Relaxed structures: amorphous Si75Ba10Ti9B6 oxide

A learned potential made each cell by melting and quenching, and DFT then relaxed it at 0 K.

A cell of the glass, with its volume free (B2Ba4O65Si26Ti3), relaxed in r2SCAN+rVV10:
100
Lattice="11.4419 0 0 0 11.4419 0 0 0 11.4419" pbc="T T T"
Ba 2.278 3.812 0.148
Ti 2.225 9.798 0.215
Si 9.392 0.441 0.435
Si 6.367 0.079 0.524
O 10.256 1.788 0.58
O 1.903 6.348 0.575
Si 10.46 9.257 0.647
O 2.666 0.008 0.66
O 7.857 0.707 0.838
O 4.512 6.597 1.137
O 6.715 5.098 1.224
O 7.019 7.726 1.297
O 9.965 10.648 1.336
O 2.927 8.724 1.435
Si 2.96 7.086 1.476
Si 6.001 6.472 1.725
O 10.653 8.048 1.678
O 5.603 11.314 1.948
Ti 3.808 0.58 2.128
O 3.648 2.537 2.267
O 2.699 6.769 3.063
O 1.897 4.304 3.181
O 5.902 6.672 3.331
Si 10.807 7.832 3.287
O 0.05 6.335 3.427
Si 3.277 3.458 3.536
O 3.207 11.357 3.479
Ba 7.088 9.392 3.591
Si 1.552 5.821 3.715
O 0.471 8.961 3.779
O 4.432 4.548 3.915
O 9.403 8.108 3.988
Si 5.197 5.82 4.545
O 3.034 2.519 4.808
O 1.859 5.895 5.323
O 4.302 6.848 5.422
Si 0.757 8.993 5.376
O 6.406 5.368 5.501
O 5.34 9.894 5.48
O 9.948 1.43 5.555
O 0.548 2.595 5.588
O 2.3 8.545 5.643
O 8.769 10.421 5.671
O 7.577 7.805 5.814
Si 2.051 2.292 6.042
B 10.684 2.522 5.989
Si 2.797 7.041 5.998
O 11.148 7.977 6.052
Ti 9.344 8.573 6.12
O 0.438 10.437 6.075
Si 8.831 0.486 6.236
O 7.339 1.173 6.203
Si 7.328 6.335 6.429
O 2.179 0.804 6.649
O 8.732 5.574 6.609
B 4.854 9.582 6.557
O 10.206 3.468 6.804
O 5.252 2.674 6.9
Si 6.741 2.184 7.338
O 2.6 3.212 7.256
Si 1.171 11.183 7.297
Si 9.097 4.337 7.628
O 2.795 6.979 7.607
O 7.739 3.38 7.68
Si 4.096 3.355 7.823
O 6.583 6.589 7.842
O 9.279 8.623 7.823
O 4.559 9.324 7.8
O 9.11 0.444 7.856
O 4.401 4.918 7.907
O 2.089 10.141 8.109
O 0.168 0.398 8.394
O 6.444 1.293 8.712
Si 3.431 5.972 8.722
Ba 7.373 9.945 8.767
Si 3.491 10.071 8.868
Si 10.171 0.789 9.03
O 9.571 4.907 9.009
O 4.19 0.053 9.115
O 4.21 2.651 9.316
Si 6.168 6.448 9.373
O 10.163 2.314 9.511
O 2.285 5.25 9.512
Si 5.081 1.307 9.628
O 4.595 6.753 9.578
Ba 11.373 6.387 9.997
O 6.657 5.069 10.082
O 6.985 7.669 10.117
O 3.247 9.27 10.212
O 9.596 11.364 10.299
Si 10.084 3.084 10.979
O 6.525 10.254 11.043
O 5.45 1.253 11.189
O 11.254 4.107 11.228
O 9.167 8.739 11.181
O 8.536 3.551 11.315
Si 7.689 4.894 11.339
O 0.398 9.45 11.27
O 8.687 6.201 11.417
Si 7.978 7.669 11.401

A cell of the glass, with its volume free (B2Ba3O64Si26Ti3), relaxed in r2SCAN+rVV10:
98
Lattice="11.533 0 0 0 11.533 0 0 0 11.533" pbc="T T T"
O 0.147 6.874 0.026
O 7.021 10.256 0.069
O 4.49 9.331 0.307
O 8.842 8.421 0.388
Si 0.446 2.806 0.731
O 11.398 4.309 0.667
O 9.484 10.985 0.723
O 10.863 1.677 1.042
Si 11.34 5.825 1.235
O 2.843 0.345 1.332
O 9.818 6.253 1.641
Si 10.235 0.39 1.782
Si 9.198 7.735 1.805
O 1.567 2.697 1.903
Si 2.637 1.537 2.326
O 0.931 6.152 2.329
O 11.383 11.039 2.519
O 10.225 8.701 2.569
O 4 2.374 2.736
O 3.394 7.252 2.697
O 7.846 7.626 2.718
O 1.296 8.811 2.72
O 9.118 0.842 2.838
Ba 4.829 9.125 2.795
O 6.48 1.431 2.944
Si 1.866 7.277 3.04
Si 11.459 9.545 3.175
O 10.705 4.263 3.543
Si 7.963 1.644 3.589
O 8.232 3.22 3.566
Si 5.148 1.864 3.744
O 2.076 1.029 3.829
Si 9.29 4.257 4.226
Si 7.935 7.133 4.286
O 8.428 5.617 4.38
O 4.549 0.497 4.466
O 1.554 7.011 4.644
O 6.391 7.29 4.796
O 11.351 9.541 4.795
O 5.424 2.985 4.885
Si 3.006 0.43 5.012
O 7.833 1.101 5.094
Ba 0.753 3.219 5.113
O 8.89 8.091 5.112
O 2.756 10.412 5.403
O 3.983 7.087 5.607
O 8.882 10.611 5.672
O 9.586 3.7 5.794
O 11.438 0.837 5.924
B 8.527 0.322 5.984
Si 5.491 6.775 6.047
Si 2.417 7.171 5.984
Ti 10.037 9.217 6.008
O 2.794 1.495 6.244
O 5.755 5.207 6.301
Si 5.669 3.606 6.364
B 2.187 9.917 6.587
O 2.138 8.563 6.774
O 2.102 5.878 6.926
O 6.986 2.975 7.044
O 10.518 7.729 7.111
O 8.744 0.881 7.227
O 4.399 3.219 7.313
O 5.775 7.662 7.363
Ti 0.224 0.392 7.521
Ti 9.638 4.247 7.499
O 1.77 10.787 7.544
O 4.762 0.583 7.592
Si 3.702 1.788 7.575
O 8.664 5.75 7.557
O 11.329 4.89 7.672
O 10.582 10.27 7.675
O 6.505 10.227 7.825
Si 7.884 2.01 8.009
Si 9.354 7.143 8.043
O 0.489 2.216 8.128
O 8.195 8.267 8.08
Si 1.212 5.47 8.215
Si 6.657 8.66 8.269
Si 5.868 11.503 8.593
O 8.95 3.017 8.687
O 6.901 1.156 8.987
O 2.879 1.806 8.974
O 1.906 4.257 9.032
O 1.057 6.76 9.15
Si 1.508 2.699 9.274
Si 10.622 10.23 9.317
O 9.956 6.876 9.537
O 11.461 0.02 9.616
O 6.148 8.559 9.803
O 9.102 10.105 9.892
O 5.107 10.968 9.922
O 11.504 8.995 9.984
Si 11.406 7.371 10.07
Ba 2.329 10.77 10.743
O 1.129 2.449 10.823
Si 5.66 9.71 10.867
Si 8.601 9.948 11.423

A cell of the glass, with its volume free (B2Ba4O65Si26Ti3), relaxed in r2SCAN+rVV10:
100
Lattice="11.4394 0 0 0 11.4394 0 0 0 11.4394" pbc="T T T"
O 2.859 9.29 0.094
O 1.692 2.56 0.434
O 0.878 5.972 0.38
O 8.279 0.721 0.583
O 9.355 7.98 0.575
O 1.231 11.401 0.639
O 3.834 0.111 0.774
O 10.642 1.817 0.778
Si 2.577 10.557 1.038
Si 0.751 1.452 1.121
Ba 5.375 3.962 1.189
Si 9.256 1.536 1.566
O 5.391 6.264 1.679
Si 0.864 6.307 1.942
O 8.389 2.818 2.133
O 0.785 7.898 2.296
O 6.135 8.438 2.278
O 10.961 5.539 2.438
B 5.329 7.365 2.481
O 2.543 9.958 2.539
O 2.207 5.706 2.596
O 0.962 1.533 2.717
O 9.698 0.71 2.908
Si 1.268 9.16 3.228
Ba 8.933 8.536 3.267
O 0.04 10.213 3.266
O 4.338 7.388 3.529
Si 8.128 3.287 3.699
O 6.578 3.765 3.832
O 9.042 4.586 3.941
O 7.559 10.879 3.87
Ti 0.343 0.492 4.046
O 4.078 4.273 4.033
Si 10.55 5.192 3.957
Ti 3.25 5.976 4.058
Si 8.704 0.431 4.246
Ba 5.232 9.825 4.375
O 8.327 1.981 4.64
O 0.069 4.091 4.609
O 1.672 8.643 4.691
O 10.707 6.565 4.773
O 1.937 11.414 4.82
Si 5.422 4.205 4.926
O 7.368 7.537 4.909
O 9.874 11.218 5.199
O 11.412 1.697 5.374
O 2.076 6.23 5.363
O 5.533 5.708 5.53
Ti 0.612 7.46 5.719
O 10.652 8.818 5.787
Si 11.259 3.185 5.925
Si 6.869 6.572 6.039
O 5.431 3.166 6.165
O 7.848 5.306 6.437
Si 10.465 10.259 6.42
Si 1.944 11.328 6.438
O 9.776 3.41 6.558
O 6.201 9.981 6.629
O 0.466 10.848 6.921
O 2.352 1.323 7.029
O 0.972 3.556 7
O 3.177 10.386 6.959
Si 8.992 4.612 7.326
B 4.948 3.393 7.442
O 6.434 7.357 7.42
O 3.593 3.551 7.627
O 10.155 5.678 7.581
O 0.663 7.363 7.554
O 9.381 10.351 7.587
Si 2.186 2.764 7.687
Si 6.221 8.944 7.79
O 5.786 3.456 8.499
Si 11.162 6.468 8.524
Si 3.545 10.031 8.507
O 8.346 4.098 8.707
O 4.792 9.012 8.659
O 7.372 9.254 8.965
Si 8.647 10.279 9.001
O 2.155 9.414 9.053
O 1.813 2.529 9.255
O 0.704 5.426 9.319
O 8.152 0.341 9.384
O 3.822 11.358 9.441
Si 6.964 3.904 9.535
O 10.225 7.288 9.556
O 9.653 9.79 10.148
O 2.538 7.116 10.206
Si 1.92 8.602 10.416
O 7.235 2.602 10.517
O 6.532 5.072 10.518
Si 1.753 5.743 10.498
Si 2.575 2.945 10.591
Si 7.452 1.017 10.657
O 4.039 2.213 10.726
O 2.847 4.543 10.682
Si 4.415 0.608 10.768
Si 10.248 8.395 10.77
O 5.99 0.361 10.871
O 0.414 8.667 10.955
Ba 6.777 7.546 11.232

A cell of the glass, with its volume free (B2Ba3O64Si26Ti3), relaxed in r2SCAN+rVV10:
98
Lattice="11.6852 0 0 0 11.6852 0 0 0 11.6852" pbc="T T T"
Ba 0.821 2.864 0.015
B 10.504 11.491 0.005
O 6.233 8.374 0.091
O 1.534 8.189 0.214
O 10.769 10.164 0.207
O 10.621 0.772 1.01
O 5.323 1.739 0.965
O 8.509 9.381 1.1
Si 3.836 5.059 1.176
O 3.874 8.883 1.248
Si 4.99 0.176 1.253
O 3.163 3.503 1.255
Si 7.314 8.308 1.306
O 10.447 7.663 1.423
Si 10.118 9.277 1.403
O 5.33 4.4 1.48
O 7.963 6.838 1.512
Si 2.241 8.844 1.495
O 3.465 0.3 1.814
Si 4.647 2.933 1.831
O 1.772 10.364 1.806
O 9.751 5.033 2.171
Si 9.429 6.63 2.203
O 5.99 11.331 2.407
O 3.355 5.835 2.491
B 2.745 11.048 2.51
Si 10.673 1.108 2.624
O 11.017 2.727 2.596
O 6.528 8.736 2.648
O 10.488 9.979 2.789
O 2.044 8.018 2.857
Si 10.594 4.154 3.262
O 0.112 0.235 3.381
O 9.233 1.017 3.378
O 4.537 2.568 3.398
O 0.294 5.031 3.383
Si 6.533 10.16 3.386
Si 3.054 6.98 3.58
O 9.439 7.103 3.754
O 3.091 10.667 3.759
O 7.978 10.501 3.957
Si 11.352 10.425 4.182
O 4.36 7.571 4.253
Si 8.803 0.03 4.61
O 5.537 10.041 4.645
O 9.93 3.999 4.724
O 11.37 8.797 4.673
Si 0.765 5.584 4.829
O 2.125 6.435 4.799
Si 4.137 2.197 4.934
Si 10.298 7.656 5.018
Si 4.111 10.784 5.02
O 4.472 0.645 5.25
O 2.531 2.322 5.166
O 10.184 11.103 5.217
O 0.915 10.656 5.363
O 11.311 6.467 5.55
O 7.933 0.717 5.756
O 0.027 1.83 5.845
O 1.088 4.35 5.754
Ti 5.013 8.168 5.885
Si 1.286 2.813 6.041
O 4.896 3.158 5.962
O 6.751 7.63 6.109
O 9.337 8.065 6.231
O 3.741 9.779 6.211
Si 9.414 4.256 6.282
O 8.562 5.61 6.274
Ti 0.268 0.133 6.563
O 8.49 3.024 6.732
Si 8.131 7.109 6.854
Ba 1.688 8.345 6.955
Si 7.842 1.604 7.121
O 4.159 7.333 7.098
O 10.672 4.257 7.336
O 1.8 0.458 7.499
O 6.331 1.745 7.597
Si 5.139 2.866 7.587
O 1.377 2.947 7.745
O 10.905 11.287 7.981
O 3.818 2.02 8.065
O 8.634 0.868 8.33
O 5.417 4.157 8.416
O 7.952 7.111 8.411
Si 2.335 1.64 8.508
Si 11.537 3.542 8.511
O 10.866 2.104 8.848
Si 10.122 0.67 8.916
Ba 5.722 6.427 9.133
O 1.905 7.13 9.203
O 0.26 4.32 9.794
O 1.968 1.536 10.017
O 4.07 8.589 10.353
O 10.117 0.249 10.47
Ti 2.645 7.358 10.675
O 3.549 5.852 11.502
Si 4.825 9.207 11.643
O 5.086 10.824 11.683

A cell of the glass, with its volume free (B2Ba3O66Si26Ti4), relaxed in r2SCAN+rVV10:
101
Lattice="11.2687 0 0 0 11.2687 0 0 0 11.2687" pbc="T T T"
O 0.185 7.018 0.195
O 5.328 5.789 0.335
O 2.456 8.499 0.435
Si 5.351 10.635 0.64
O 6.247 3.218 0.727
O 7.667 7.64 0.75
Si 7.758 9.232 0.727
O 6.157 0.738 0.905
O 0.938 0.476 1.135
Si 8.463 6.311 1.134
Si 5.969 4.732 1.293
O 7.493 5.206 1.814
Si 0.066 6.839 1.832
O 10.109 2.071 1.867
O 4.926 9.938 2.042
Ti 5.677 2.01 2.141
O 9.705 6.664 2.08
Si 2.204 8.684 2.082
O 7.799 9.835 2.206
Si 11.059 0.855 2.283
O 0.636 8.319 2.315
O 0.793 5.612 2.455
O 10.248 10.72 2.513
O 5.119 4.121 2.634
O 3.159 7.552 2.706
O 4.277 1 2.808
O 2.536 10.115 2.799
O 7.078 1.897 3.25
Si 4.033 10.687 3.214
Si 8.951 10.181 3.304
O 0.53 1.186 3.716
Ba 10.527 4.365 3.935
B 8.037 1.442 4.106
Si 4.499 4.457 4.145
O 3.118 5.291 4.051
O 8.411 0.15 4.213
Si 2.949 6.891 4.164
O 9.24 8.887 4.186
O 4.137 2.996 4.715
O 1.561 7.4 4.83
O 4.347 10.371 4.772
O 7.053 7.607 4.932
O 8.61 2.38 4.969
O 5.58 5.262 4.997
O 9.416 6.302 5.037
O 4.14 7.482 5.083
Si 8.689 7.678 5.153
Ti 0.947 0.445 5.317
O 0.655 9.911 5.37
O 2.554 1.16 5.792
Ti 5.695 6.922 5.857
Si 1.214 8.504 5.971
Si 3.483 2.471 6.105
O 0.455 3.778 6.174
Si 8.242 2.473 6.548
O 11.162 1.143 6.606
Ti 4.15 9.701 6.572
O 7.15 3.636 6.744
O 8.767 8.336 6.661
O 2.561 8.921 6.771
O 2.785 3.661 6.92
O 7.7 0.999 6.962
O 4.758 2.003 7.003
O 0.258 7.771 7.045
O 5.291 8.471 7.099
Si 11.097 2.663 7.2
B 1.48 4.093 7.332
O 9.502 2.867 7.486
O 5.974 5.991 7.563
O 1.494 5.469 7.736
Si 6.679 4.608 7.949
Si 8.489 8.85 8.107
Si 0.601 6.697 8.211
O 7.247 9.935 8.203
O 3.959 10.714 8.179
Si 7.326 0.278 8.354
O 0.834 3.15 8.36
Si 5.051 2.23 8.572
O 9.774 9.688 8.683
O 8.023 4.95 8.816
O 10.424 6.227 8.814
O 5.685 3.692 8.878
O 6.103 1.064 9.007
O 8.165 7.591 9.136
O 1.492 7.547 9.339
Si 8.937 6.159 9.397
Si 3.49 0.208 9.526
O 8.448 0.548 9.496
O 3.786 1.818 9.481
O 1.918 0.128 9.837
Ba 4.959 7.466 9.787
Si 9.559 10.695 9.931
O 10.672 0.533 10.326
Si 1.12 8.142 10.797
O 0.366 9.58 10.781
O 4.162 10.781 10.841
Si 0.779 11.157 10.917
O 8.98 5.698 10.971
Ba 8.737 2.716 11.143
O 6.38 9.59 11.196
O 8.986 9.844 11.169

A cell of the glass, with its volume free (B2Ba4O65Si26Ti3), relaxed in r2SCAN+rVV10:
100
Lattice="11.4705 0 0 0 11.4705 0 0 0 11.4705" pbc="T T T"
Si 4.529 10.42 0.034
O 3.392 4.789 0.128
Si 2.72 1.441 0.693
O 4.737 6.957 0.654
O 0.959 4.389 1.07
O 10.972 2.529 1.323
O 7.737 11.194 1.323
O 1.448 0.782 1.49
O 4.729 9.997 1.564
O 3.714 2.228 1.688
B 11.376 3.831 1.689
O 10.34 11.464 1.765
Si 11.434 1.136 2.063
Si 4.867 6.582 2.218
O 8.531 5.348 2.315
O 5.849 5.283 2.406
Si 8.853 11.253 2.522
O 10.709 4.491 2.641
O 0.869 6.963 2.803
O 6.041 1.637 2.942
O 3.481 6.271 2.944
O 5.56 7.866 2.905
B 9.723 5.325 3.008
Si 5.077 9.401 3.044
Si 4.465 1.858 3.071
O 8.598 1.234 3.235
Si 7.201 5.047 3.229
Si 1.978 6.135 3.524
O 8.942 10.025 3.516
O 3.798 0.525 3.625
O 0.021 1.371 3.673
O 1.836 4.471 3.718
O 7.449 3.571 3.826
O 6.255 10.19 3.792
Si 7.325 1.974 3.872
O 3.7 9.455 3.944
O 4.186 3.109 4.064
Ba 11.129 8.694 4.07
O 9.863 6.088 4.15
O 7.252 6.033 4.514
O 1.64 10.988 4.54
Si 2.751 3.544 4.651
Si 3.304 10.855 4.674
Si 0.973 0.961 4.908
O 2.015 2.173 5.125
O 2.013 6.631 5.136
Si 8.637 6.492 5.2
Ti 7.242 9.335 5.162
O 7.205 1.525 5.434
O 8.75 8.075 5.414
O 6.07 8.344 5.82
O 3.091 4.326 6.027
O 9.351 0.089 6.185
O 3.754 11.096 6.168
O 0.297 0.755 6.361
Si 2.615 5.845 6.402
O 8.919 5.575 6.509
Si 7.822 0.53 6.556
O 7.026 10.606 6.602
O 3.96 6.588 6.924
O 11.148 9.656 6.856
Si 10.686 11.227 7.01
O 10.669 7.131 7.545
O 1.512 5.657 7.561
Ba 3.299 1.879 7.805
Ba 4.867 9.462 7.784
O 6.288 5.382 7.86
Si 9.684 5.889 7.886
O 7.927 1.238 8.007
Si 11.227 8.528 8.081
O 1.021 2.959 8.241
Si 4.776 5.93 8.171
O 10.669 4.697 8.371
Si 0.851 4.51 8.482
O 10.469 0.036 8.614
O 1.217 8.563 8.759
O 2.307 11.1 8.791
O 5.49 1.87 8.913
O 3.976 4.821 9.013
O 7.776 3.484 9.133
O 8.559 5.988 9.058
Si 7.016 2.003 9.151
Si 7.229 5.032 9.161
O 10.098 8.963 9.165
O 4.894 7.112 9.306
Ba 10.398 2.432 9.842
Ti 1.891 9.921 9.892
Si 10.265 10.397 9.873
O 1.143 4.799 10.063
O 6.408 5.19 10.546
O 7.561 1.381 10.6
O 3.609 9.438 10.595
O 8.845 10.677 10.558
Ti 4.682 5.816 10.712
O 0.193 10.496 10.671
O 6.035 10.674 10.839
O 2.113 2.509 11.082
Si 7.499 11.337 11.219
Si 1.978 4.152 11.293
O 3.591 0.305 11.433
